Relaxed structures from a DFT study of CH3CN adsorbed on Ni/Si-terminated NiSi(010) (axes b < a < c)

They can include metastable forms and reference structures, such as a clean host or a free molecule. Learned potentials proposed many of the starting structures, and made any amorphous part.

A slab (C2H3NNi40Si40), relaxed in rev-vdW-DF2 with the first 32 atoms held:
86
Lattice="11.2008 0 0 -5.6004 10.3126 0 0 0 22.5" pbc="T T F"
Ni 1.742 0.04 6
Ni 7.342 0.04 6
Si -0.473 0.931 6
Si 5.128 0.931 6
Ni 1.058 2.618 6
Ni 6.659 2.618 6
Si 3.273 3.509 6
Si 8.873 3.509 6
Ni 1.742 5.196 6
Ni 7.343 5.196 6
Si -0.473 6.087 6
Si 5.128 6.087 6
Ni 1.058 7.774 6
Ni 6.659 7.774 6
Si -2.328 8.666 6
Si 3.273 8.666 6
Si 2.328 1.647 7.682
Si 7.928 1.647 7.682
Ni -1.058 2.538 7.682
Ni 4.542 2.538 7.682
Si 0.473 4.225 7.682
Si 6.073 4.225 7.682
Ni -1.742 5.117 7.682
Ni 3.858 5.117 7.682
Si -3.273 6.803 7.682
Si 2.328 6.803 7.682
Ni -1.058 7.695 7.682
Ni 4.542 7.695 7.682
Si 0.473 9.382 7.682
Si 6.073 9.382 7.682
Ni -1.742 10.273 7.682
Ni 3.858 10.273 7.682
Si -0.451 0.962 9.32
Ni 6.642 2.623 9.337
Si 5.168 6.08 9.33
Ni 1.046 7.781 9.343
Si 3.231 8.68 9.31
Ni 1.765 0.052 9.358
Ni 7.321 0.059 9.353
Si 5.105 0.919 9.382
Ni 1.065 2.638 9.362
Si 3.265 3.499 9.351
Si 8.868 3.531 9.357
Ni 1.732 5.194 9.388
Ni 7.359 5.21 9.372
Si -0.475 6.082 9.361
Ni 6.681 7.79 9.378
Si -2.318 8.683 9.362
Ni 4.535 7.707 10.915
Ni 3.854 10.306 10.931
Si 7.921 1.669 11.017
Ni -1.093 2.546 11.018
Ni 4.521 2.513 11.045
Si 6.053 4.189 11.024
Ni 3.878 5.1 10.984
Si 2.393 6.822 10.988
Ni -1.06 7.691 11.013
Si 6.016 9.431 10.979
Si 2.34 1.613 11.05
Si 0.436 4.22 11.069
Ni -1.713 5.143 11.096
Si -3.244 6.814 11.072
Si 0.474 9.362 11.054
Ni -1.709 10.247 11.154
Ni 7.41 0.066 12.55
Ni 7.294 5.226 12.549
Ni 1.772 5.259 12.505
Ni 1.23 7.849 12.548
Ni 6.56 7.851 12.482
Ni 1.666 0.058 12.568
Ni 1.029 2.615 12.554
Ni 6.664 2.65 12.594
Si 3.154 3.482 12.644
Si 5.173 6.081 12.601
Si 5.269 0.903 12.698
Si 10.723 0.877 12.679
Si 8.77 3.5 12.657
Si -0.334 6.188 12.698
Si -2.465 8.628 12.743
Si 3.372 8.694 12.672
N -1.839 7.933 14.223
C -1.125 6.881 14.354
H -1.277 5.245 15.712
C -0.829 6.253 15.679
H 0.257 6.114 15.801
H -1.229 6.859 16.503

A slab (C2H3NNi40Si40), relaxed in rev-vdW-DF2 with the first 32 atoms held:
86
Lattice="11.2008 0 0 -5.6004 10.3126 0 0 0 22.5" pbc="T T F"
Ni 1.742 0.04 6
Ni 7.342 0.04 6
Si -0.473 0.931 6
Si 5.128 0.931 6
Ni 1.058 2.618 6
Ni 6.659 2.618 6
Si 3.273 3.509 6
Si 8.873 3.509 6
Ni 1.742 5.196 6
Ni 7.343 5.196 6
Si -0.473 6.087 6
Si 5.128 6.087 6
Ni 1.058 7.774 6
Ni 6.659 7.774 6
Si -2.328 8.666 6
Si 3.273 8.666 6
Si 2.328 1.647 7.682
Si 7.928 1.647 7.682
Ni -1.058 2.538 7.682
Ni 4.542 2.538 7.682
Si 0.473 4.225 7.682
Si 6.073 4.225 7.682
Ni -1.742 5.117 7.682
Ni 3.858 5.117 7.682
Si -3.273 6.803 7.682
Si 2.328 6.803 7.682
Ni -1.058 7.695 7.682
Ni 4.542 7.695 7.682
Si 0.473 9.382 7.682
Si 6.073 9.382 7.682
Ni -1.742 10.273 7.682
Ni 3.858 10.273 7.682
Ni 7.362 0.041 9.341
Si 8.842 3.503 9.337
Si -0.431 6.101 9.312
Ni 1.078 7.797 9.346
Si -2.349 8.69 9.319
Ni 1.741 0.054 9.354
Si -0.46 0.925 9.35
Si 5.134 0.951 9.358
Ni 1.072 2.623 9.395
Ni 6.649 2.631 9.377
Si 3.278 3.504 9.366
Ni 1.759 5.201 9.352
Ni 7.321 5.204 9.38
Si 5.12 6.104 9.357
Ni 6.638 7.789 9.354
Si 3.296 8.657 9.376
Ni -1.735 5.137 10.928
Ni -1.063 7.721 10.937
Si 7.958 1.61 11.026
Ni -1.069 2.521 10.998
Si 0.404 4.249 10.994
Ni 3.856 5.125 11.023
Si -3.236 6.847 10.99
Si 2.325 6.801 11.049
Si 6.068 9.348 11.046
Si 0.476 9.391 11.015
Ni -1.711 10.267 11.018
Ni 3.888 10.251 11.042
Si 2.361 1.623 11.069
Ni 4.506 2.549 11.092
Si 6.025 4.238 11.068
Ni 4.513 7.675 11.125
Ni 6.7 2.643 12.531
Ni 1.044 2.686 12.501
Ni 1.581 5.279 12.541
Ni 7.415 5.261 12.484
Ni 1.769 0.024 12.57
Ni 7.339 0.061 12.585
Si -0.349 0.908 12.641
Si 5.23 0.916 12.644
Si 8.816 3.502 12.611
Ni 1.005 7.808 12.559
Ni 6.712 7.787 12.577
Si 3.142 3.609 12.707
Si 5.225 6.037 12.742
Si -0.561 6.132 12.672
Si -2.332 8.595 12.696
Si 3.157 8.634 12.712
N 3.88 4.045 14.25
C 4.602 5.101 14.354
H 6.239 5.63 15.636
C 5.14 5.564 15.677
H 4.774 6.582 15.891
H 4.835 4.884 16.483

A slab (C2H3NNi40Si40), relaxed in rev-vdW-DF2 with the first 32 atoms held:
86
Lattice="11.2008 0 0 -5.6004 10.3126 0 0 0 22.5" pbc="T T F"
Ni 1.742 0.04 6
Ni 7.342 0.04 6
Si -0.473 0.931 6
Si 5.128 0.931 6
Ni 1.058 2.618 6
Ni 6.659 2.618 6
Si 3.273 3.509 6
Si 8.873 3.509 6
Ni 1.742 5.196 6
Ni 7.343 5.196 6
Si -0.473 6.087 6
Si 5.128 6.087 6
Ni 1.058 7.774 6
Ni 6.659 7.774 6
Si -2.328 8.666 6
Si 3.273 8.666 6
Si 2.328 1.647 7.682
Si 7.928 1.647 7.682
Ni -1.058 2.538 7.682
Ni 4.542 2.538 7.682
Si 0.473 4.225 7.682
Si 6.073 4.225 7.682
Ni -1.742 5.117 7.682
Ni 3.858 5.117 7.682
Si -3.273 6.803 7.682
Si 2.328 6.803 7.682
Ni -1.058 7.695 7.682
Ni 4.542 7.695 7.682
Si 0.473 9.382 7.682
Si 6.073 9.382 7.682
Ni -1.742 10.273 7.682
Ni 3.858 10.273 7.682
Ni 1.752 0.042 9.332
Ni 7.355 0.045 9.346
Si -0.455 0.949 9.332
Si 5.15 0.945 9.341
Si 3.26 3.499 9.34
Ni 1.744 5.203 9.338
Si -0.448 6.097 9.338
Si 5.141 6.11 9.342
Ni 1.059 2.639 9.368
Ni 6.651 2.642 9.363
Si 8.862 3.523 9.353
Ni 7.334 5.213 9.404
Ni 1.075 7.783 9.372
Ni 6.663 7.789 9.37
Si 3.272 8.644 9.368
Si -2.313 8.675 9.35
Si 2.318 1.589 11.015
Si 7.937 1.649 11.026
Ni -1.078 2.549 11.018
Ni -1.709 5.136 11.009
Ni 3.868 5.096 10.955
Si -3.206 6.848 11.026
Ni -1.033 7.71 11.031
Si 0.495 9.387 11.046
Si 6.046 9.378 11.018
Ni -1.701 10.283 11.008
Ni 3.867 10.287 10.97
Ni 4.516 2.539 11.052
Si 0.48 4.25 11.065
Si 6.022 4.227 11.068
Si 2.33 6.754 11.078
Ni 4.518 7.675 11.091
Ni 1.009 2.592 12.529
Ni 7.36 5.266 12.494
Ni 1.722 0.047 12.568
Ni 7.353 0.098 12.591
Ni 6.667 2.654 12.572
Si 3.088 3.431 12.578
Si 8.783 3.514 12.63
Si -0.356 6.075 12.643
Ni 1.085 7.827 12.6
Ni 6.717 7.845 12.555
Si -0.44 0.861 12.672
Si 5.21 0.907 12.677
Ni 1.785 5.223 12.745
Si 5.234 6.123 12.713
Si -2.347 8.681 12.693
Si 3.218 8.707 12.661
N 4.282 5.856 14.144
C 3.074 5.482 14.245
H 1.577 4.589 15.543
C 2.391 5.323 15.582
H 1.949 6.297 15.851
H 3.126 5.042 16.352
